Relaxed surfaces of Ni7La2Ca3 (R3m)

Miller indices refer to the conventional cell with roughly a = 4.0 Å, c = 57.5 Å. A slab's termination, or an adsorbate's site, needn't be the most stable one. Unless it was free, the lattice is the bulk crystal's, which may come from another functional.

A (0001) slab (3 Ca, 2 La and 7 Ni atoms, net moment 0.8 μB), relaxed in r2SCAN+rVV10 with the first 6 atoms held:
12
Lattice="4.0166 0 0 -2.0083 3.4785 0 0 0 31.475" pbc="T T F"
Ni 0 0 13.035
Ni 0 2.319 13.046
La 2.008 1.16 15.03
Ni 0 0 17.088
Ni 0 2.319 17.422
Ni 2.008 1.16 17.755
Ca 0 0 7.837
Ca 2.008 1.16 11.195
La 0 0 19.801
Ni 2.008 1.16 21.834
Ni 0 2.319 21.832
Ca 0 0 23.607

A (11-20) slab (18 Ca, 12 La and 42 Ni atoms, net moment 1.8 μB), relaxed in r2SCAN+rVV10:
72
Lattice="6.957 0 0 2.319 19.2044 0 0 0 25.6816" pbc="T T F"
La 4.717 2.305 7.743
La 4.55 16.897 7.746
Ni 2.306 0.287 7.796
Ni 6.961 18.919 7.796
Ni 9.272 19.201 7.829
Ca 4.667 6.119 7.95
Ni 2.359 4.192 7.989
Ni 7.012 4.249 7.984
Ca 4.595 13.081 7.953
Ni 2.245 14.966 7.994
Ni 6.896 14.994 7.985
Ca 6.977 9.598 8.057
Ni 3.475 0.001 9.79
Ni 5.795 0.386 9.808
La 1.202 2.358 9.75
Ca 1.196 6.189 9.797
Ca 8.051 13.016 9.804
La 8.067 16.848 9.751
Ni 3.473 18.822 9.808
Ni 3.54 4.342 9.89
Ni 5.82 4.325 9.886
Ca 3.556 9.599 9.906
Ni 3.443 14.858 9.889
Ni 5.722 14.885 9.89
Ni 6.954 0.004 11.828
Ni 2.316 0.314 11.82
Ca 4.687 6.251 11.845
Ca 7.042 9.602 11.825
Ca 4.598 12.954 11.847
Ni 6.954 18.893 11.82
La 4.671 2.376 11.856
Ni 2.352 4.38 11.857
Ni 7.003 4.389 11.856
Ni 2.263 14.826 11.857
Ni 6.914 14.823 11.857
La 4.595 16.831 11.857
La 1.193 2.376 13.825
Ni 3.524 4.389 13.825
Ni 5.83 4.38 13.824
Ca 1.208 6.251 13.836
Ca 8.076 12.954 13.835
Ni 3.435 14.823 13.825
Ni 5.741 14.826 13.824
La 8.073 16.831 13.824
Ni 3.475 0.004 13.853
Ni 5.794 0.314 13.862
Ca 3.564 9.602 13.856
Ni 3.475 18.893 13.862
Ni 2.342 4.325 15.796
Ni 7.018 4.342 15.792
Ca 7.034 9.599 15.776
Ni 2.243 14.885 15.792
Ni 6.921 14.858 15.793
Ni 6.953 0.001 15.892
Ni 2.317 0.386 15.874
La 4.681 2.358 15.931
Ca 4.674 6.189 15.884
Ca 4.572 13.016 15.878
La 4.589 16.848 15.931
Ni 6.952 18.822 15.874
Ca 3.499 9.598 17.625
Ni 3.534 4.249 17.697
Ni 5.838 4.192 17.693
Ca 1.189 6.119 17.732
Ca 8.074 13.081 17.729
Ni 3.418 14.994 17.696
Ni 5.723 14.966 17.687
Ni 5.785 0.287 17.886
La 1.239 2.305 17.939
La 8.029 16.897 17.935
Ni 3.483 18.919 17.886
Ni 5.793 19.201 17.852

A (11-26) slab (18 Ca, 12 La and 42 Ni atoms, net moment 1 μB), relaxed in r2SCAN+rVV10 with the first 30 atoms held:
72
Lattice="6.957 0 0 2.319 19.62 0 0 0 28.0211" pbc="T T F"
Ca 4.638 11.052 11.752
Ni 3.479 2.239 11.96
Ni 5.798 2.226 11.957
Ni 2.319 12.87 12.132
Ni 6.957 12.86 12.13
Ca 1.16 4.046 12.338
La 4.638 14.812 12.538
Ca 3.479 7.344 13.028
Ni 6.957 16.827 12.959
Ni 2.319 17.153 13.028
Ni 4.638 17.479 13.096
La 6.957 19.495 13.517
Ca 8.117 10.641 13.717
Ni 2.319 1.815 13.923
Ni 6.957 1.828 13.926
Ni 3.479 12.448 14.095
Ni 5.798 12.459 14.098
Ca 4.638 3.634 14.304
La 8.117 14.401 14.504
Ni 3.479 16.416 14.925
Ca 6.957 6.933 14.994
Ni 5.798 16.742 14.993
Ni 8.117 17.068 15.062
La 3.479 19.084 15.483
Ca 4.638 10.23 15.683
Ni 3.479 1.417 15.892
Ni 5.798 1.403 15.889
Ni 2.319 12.048 16.063
Ni 6.957 12.037 16.061
Ca 1.16 3.223 16.269
Ca 4.618 12.034 7.968
Ni 2.282 13.82 8.386
Ni 6.94 13.856 8.388
La 4.576 15.776 8.553
Ni 6.969 17.732 9.036
Ni 2.319 18.006 9.124
Ni 4.63 18.293 9.154
Ca 3.524 8.254 9.317
La 4.699 0.664 9.488
Ca 8.098 11.527 9.757
Ni 2.314 2.473 10.076
Ni 6.979 2.544 10.093
Ni 3.484 13.326 10.214
Ni 5.767 13.329 10.219
Ca 4.614 4.392 10.423
La 8.1 15.288 10.51
Ni 3.481 17.221 10.981
Ni 5.799 17.59 11.044
Ca 6.941 7.741 11.123
Ni 8.114 17.959 11.139
La 1.173 0.308 11.456
La 4.624 13.967 16.566
Ca 3.459 6.525 16.896
Ni 6.959 15.935 16.882
Ni 2.317 16.304 16.976
Ni 4.635 16.674 17.04
La 6.972 18.607 17.512
Ca 8.102 9.884 17.595
Ni 2.312 0.946 17.806
Ni 6.986 0.95 17.803
Ni 3.476 11.775 17.944
Ni 5.768 11.756 17.93
Ca 4.648 2.746 18.264
La 8.061 13.61 18.533
Ca 7 6.03 18.703
Ni 3.485 15.605 18.868
Ni 5.796 15.887 18.896
Ni 8.104 16.164 18.984
La 3.535 18.12 19.468
Ni 5.809 0.418 19.631
Ni 3.51 0.456 19.638
Ca 1.162 2.242 20.052

A (0 1 -1 11) slab (12 Ca, 8 La and 28 Ni atoms, net moment 0.6 μB), relaxed in r2SCAN+rVV10 with the first 18 atoms held:
48
Lattice="4.0166 0 0 2.0083 23.054 0 0 0 26.5754" pbc="T T F"
Ni 2.008 15.356 11.213
Ca 2.008 7.598 11.628
La 4.017 17.991 11.57
Ni 4.017 9.787 11.69
Ni 2.008 20.283 11.701
Ni 4.017 14.992 12.363
Ni 2.008 13.796 12.96
Ca 2.008 2.226 13.628
Ni 4.017 8.495 13.615
Ni 2.008 19.011 13.64
Ca 4.017 21.19 13.695
La 2.008 10.798 13.753
Ni 4.017 13.432 14.11
Ca 4.017 5.673 14.525
La 2.008 16.066 14.468
Ni 2.008 7.862 14.587
Ni 4.017 18.358 14.598
Ni 2.008 13.068 15.26
Ca 2.008 1.78 8.01
Ca 2.008 5.895 8.077
La 2.008 14.752 8.106
Ni 2.008 22.747 8.135
Ni 4.017 12.646 8.167
La 2.008 19.896 8.594
Ca 4.017 9.64 8.702
Ni 4.017 17.734 8.657
Ni 2.008 11.814 8.932
Ni 4.017 22.129 8.932
Ni 2.008 16.993 9.469
Ni 4.017 15.72 9.981
Ni 2.008 10.392 10.731
Ca 4.017 4.05 10.77
Ni 4.017 20.849 10.781
Ca 4.017 0.033 10.863
La 4.017 12.735 10.891
Ni 4.017 11.841 15.814
Ca 4.017 0.378 16.391
Ni 2.008 6.542 16.421
Ni 4.017 16.981 16.43
Ca 2.008 19.129 16.606
La 4.017 8.825 16.86
Ni 2.008 11.457 16.977
Ni 2.008 16.16 17.185
Ni 4.017 5.973 17.261
Ca 2.008 3.88 17.357
La 4.017 14.004 17.375
Ni 4.017 11.109 18.12
Ni 2.008 10.184 18.836

A (1 0 -1 10) slab (12 Ca, 8 La and 28 Ni atoms, net moment 0.7 μB), relaxed in r2SCAN+rVV10 with the first 19 atoms held:
48
Lattice="4.0166 0 0 0 22.4334 0 0 0 26.8414" pbc="T T F"
Ca 0 15.899 11.324
Ni 2.008 18.079 11.363
Ni 0 6.142 11.798
Ca 2.008 8.333 11.829
Ni 0 0.913 12.245
Ni 0 18.688 12.35
La 2.008 20.985 12.317
Ni 2.008 1.798 13.066
La 2.008 5.045 13.814
Ni 0 7.352 13.776
Ni 0 2.682 13.886
Ca 2.008 13.614 14.058
Ca 2.008 17.697 14.302
Ni 0 19.877 14.34
Ni 2.008 7.94 14.775
Ca 0 10.131 14.807
Ni 2.008 2.711 15.223
La 0 0.35 15.295
Ni 2.008 20.485 15.327
La 2.008 1.401 7.954
Ni 0 21.54 7.952
Ni 0 3.511 8.15
Ca 2.008 10.168 8.345
Ca 2.008 14.241 8.398
Ni 0 16.299 8.62
Ca 0 6.453 8.837
Ni 2.008 4.265 8.962
La 0 19.11 9.239
Ni 2.008 21.484 9.196
Ni 2.008 16.888 9.451
Ni 0 22.302 10.114
Ni 2.008 5.58 10.827
Ni 2.008 0.83 10.896
La 0 3.224 10.868
Ca 0 11.907 11.117
Ni 0 3.615 16.034
Ni 2.008 9.166 16.668
Ni 2.008 4.523 16.874
Ca 0 15.324 16.909
La 0 6.907 16.964
Ni 2.008 21.754 17.22
Ca 0 19.592 17.286
Ni 0 9.703 17.527
Ca 2.008 11.785 17.73
Ni 0 0.07 18.024
Ni 0 4.496 18.212
La 2.008 2.2 18.263
Ni 2.008 5.236 19.061

A (1 1 -2 12) slab (18 Ca, 12 La and 42 Ni atoms, net moment 1.8 μB), relaxed in r2SCAN+rVV10 with the first 38 atoms held:
72
Lattice="6.957 0 0 2.319 20.8169 0 0 0 29.7146" pbc="T T F"
Ca 3.479 3.434 12.078
Ni 5.798 13.842 12.078
Ni 2.319 9.03 12.242
Ni 6.957 9.02 12.238
Ni 8.117 14.149 12.207
Ca 6.957 20.367 12.631
La 4.638 10.86 13.008
La 3.479 16.049 13.001
Ca 1.16 6.541 13.378
Ni 6.957 12.759 13.802
Ni 5.798 17.89 13.771
Ni 8.117 17.877 13.766
Ca 6.957 2.659 13.931
Ni 2.319 13.067 13.931
Ni 3.479 8.245 14.091
Ni 5.798 8.255 14.095
Ni 4.638 13.374 14.059
Ca 3.479 19.592 14.484
La 1.16 10.085 14.861
La 6.957 15.274 14.854
Ca 4.638 5.766 15.231
Ni 2.319 17.115 15.624
Ni 4.638 17.102 15.619
Ni 3.479 11.984 15.655
Ca 3.479 1.884 15.784
Ni 5.798 12.292 15.784
Ni 2.319 7.48 15.948
Ni 6.957 7.47 15.944
Ni 8.117 12.599 15.912
Ca 6.957 18.817 16.336
La 4.638 9.31 16.713
La 3.479 14.499 16.707
Ca 1.16 4.991 17.084
Ni 6.957 11.209 17.508
Ni 5.798 16.34 17.477
Ni 8.117 16.327 17.472
Ca 6.957 1.109 17.637
Ni 2.319 11.517 17.636
Ca 4.638 9.172 7.95
Ni 2.29 10.702 8.722
Ni 6.946 10.742 8.74
La 4.575 12.608 9.289
Ca 1.162 8.241 9.658
Ni 6.967 14.4 10.128
Ni 2.324 14.678 10.276
Ni 3.485 9.839 10.433
Ni 5.777 9.827 10.435
Ni 4.635 14.955 10.386
La 8.1 11.703 11.105
La 7.015 16.812 11.067
Ca 4.631 7.339 11.539
Ni 3.482 13.516 11.931
Ni 2.346 18.527 12.001
Ni 4.634 18.461 11.97
Ni 3.483 6.877 17.737
Ni 5.771 6.853 17.721
Ni 4.635 11.849 17.784
Ca 3.481 18.043 18.172
La 1.106 8.554 18.646
La 6.97 13.668 18.621
Ni 3.487 10.432 19.342
Ni 2.342 15.529 19.274
Ni 4.623 15.517 19.272
Ca 3.476 0.292 19.379
Ni 5.796 10.708 19.449
Ni 8.111 10.963 19.588
Ca 6.945 17.192 20.069
La 3.529 12.792 20.426
Ni 5.818 14.686 20.983
Ni 8.12 14.651 20.966
Ca 2.356 20.183 21.076
Ca 3.464 16.34 21.739

A (11-29) slab (18 Ca, 12 La and 42 Ni atoms, net moment 1.7 μB), relaxed in r2SCAN+rVV10 with the first 31 atoms held:
72
Lattice="6.957 0 0 -1.1595 20.1274 0 0 0 28.9529" pbc="T T F"
Ni 3.479 11.133 12.205
Ni 5.798 11.143 12.208
La 0 18.202 12.318
Ca 0 5.555 12.56
La 1.16 13.036 12.802
Ni 2.319 20.106 12.916
Ni 4.638 20.093 12.911
Ni 3.479 15 13.419
Ca 1.16 1.739 13.468
Ni 5.798 15.318 13.518
Ca 4.638 8.77 13.569
Ni 1.16 15.636 13.618
Ni 0 10.532 14.121
Ni 2.319 10.542 14.125
La 3.479 17.601 14.234
Ca 3.479 4.954 14.477
La 4.638 12.435 14.719
Ni 1.16 19.492 14.828
Ni 5.798 19.505 14.832
Ni 0 14.399 15.335
Ca 4.638 1.138 15.384
Ni 2.319 14.717 15.435
Ca 1.16 8.168 15.485
Ni 4.638 15.035 15.534
Ni 3.479 9.93 16.038
Ni 5.798 9.941 16.041
La 0 17 16.151
Ca 0 4.353 16.393
La 1.16 11.834 16.635
Ni 2.319 18.904 16.748
Ni 4.638 18.89 16.744
Ca 1.187 10.797 7.981
Ni 3.471 12.519 8.577
Ni 5.77 12.46 8.557
La 1.096 14.41 8.933
Ni 3.487 16.284 9.602
Ca 4.623 10.09 9.726
Ni 5.797 16.563 9.726
Ni 1.148 16.857 9.793
Ni 0.005 11.779 10.339
La 3.536 18.778 10.312
Ni 2.294 11.793 10.351
Ca 3.49 6.206 10.804
La 4.625 13.718 10.839
Ni 0.025 0.439 11.091
Ni 2.308 0.355 11.066
Ni 0.002 15.584 11.485
Ca 4.608 2.263 11.593
Ni 2.319 15.948 11.589
Ca 1.149 9.368 11.655
Ni 4.634 16.308 11.72
Ni 3.483 13.735 17.234
Ca 1.157 0.54 17.288
Ca 4.645 7.645 17.403
Ni 5.798 14.089 17.363
Ni 1.158 14.453 17.466
Ni 0.006 9.532 17.886
Ni 2.29 9.494 17.868
La 3.49 16.33 18.121
Ca 3.493 3.709 18.187
La 4.583 11.265 18.638
Ni 1.145 18.25 18.607
Ni 5.822 18.254 18.604
Ni 0.014 13.189 19.162
Ni 2.322 13.485 19.231
Ca 3.472 19.991 19.248
Ni 4.631 13.758 19.352
Ca 0 3.006 19.958
La 0.055 15.643 20.015
Ni 4.641 17.529 20.366
Ni 2.34 17.573 20.383
Ca -0.023 19.313 20.971

A (1 1 -2 15) slab (18 Ca, 12 La and 42 Ni atoms, net moment 1.9 μB), relaxed in r2SCAN+rVV10 with the first 43 atoms held:
72
Lattice="6.957 0 0 -1.1595 21.6713 0 0 0 30.315" pbc="T T F"
Ni 3.479 6.617 12.235
Ni 5.798 6.627 12.24
Ni 0 11.14 12.334
Ni 2.319 11.435 12.488
Ni 4.638 11.73 12.642
Ni 1.16 16.242 12.735
Ni 5.798 16.254 12.741
Ca 4.638 4.05 13.159
La 1.16 8.385 13.159
Ca 3.479 0.135 13.378
La 0 13.555 13.597
Ca 3.479 17.889 13.596
Ni 0 5.687 14.015
Ni 2.319 5.696 14.02
Ni 3.479 10.209 14.113
Ni 5.798 10.505 14.268
Ni 1.16 10.8 14.422
Ni 2.319 15.323 14.521
Ni 4.638 15.311 14.515
Ca 1.16 3.12 14.939
La 4.638 7.454 14.939
Ca 5.798 20.875 15.158
La 3.479 12.625 15.376
Ca 0 16.959 15.376
Ni 3.479 4.756 15.795
Ni 5.798 4.766 15.8
Ni 0 9.279 15.893
Ni 2.319 9.574 16.047
Ni 4.638 9.869 16.202
Ni 1.16 14.381 16.294
Ni 5.798 14.393 16.301
Ca 4.638 2.189 16.719
La 1.16 6.524 16.719
Ca 2.319 19.945 16.937
La 0 11.694 17.156
Ca 3.479 16.028 17.156
Ni 0 3.826 17.574
Ni 2.319 3.835 17.579
Ni 3.479 8.348 17.673
Ni 5.798 8.643 17.827
Ni 1.16 8.938 17.981
Ni 2.319 13.462 18.081
Ni 4.638 13.45 18.074
Ca 1.146 7.209 7.976
Ni 3.453 8.705 8.902
Ni 5.766 8.668 8.887
Ca 4.624 6.15 9.565
La 1.094 10.482 9.615
Ni -0.003 7.606 10.51
Ni 2.298 7.602 10.514
Ni 3.492 12.205 10.612
Ni 5.808 12.465 10.786
Ni 1.162 12.718 10.919
La 4.617 9.407 11.339
Ca 1.17 5.04 11.386
La 3.53 14.535 11.744
La 4.587 5.555 18.568
Ca 5.795 19.04 18.672
Ca -0.005 15.093 18.918
La 3.491 10.694 18.987
Ni 0.004 7.396 19.42
Ni 2.314 7.657 19.551
Ni 4.63 7.885 19.706
Ni 1.145 12.476 19.794
Ni 5.82 12.488 19.798
Ca 2.34 17.964 20.359
La 0.044 9.658 20.701
Ca 3.465 14.07 20.744
Ni 2.337 11.495 21.426
Ni 4.641 11.465 21.408
Ca 5.849 16.973 21.964
Ca -0.014 13.09 22.32
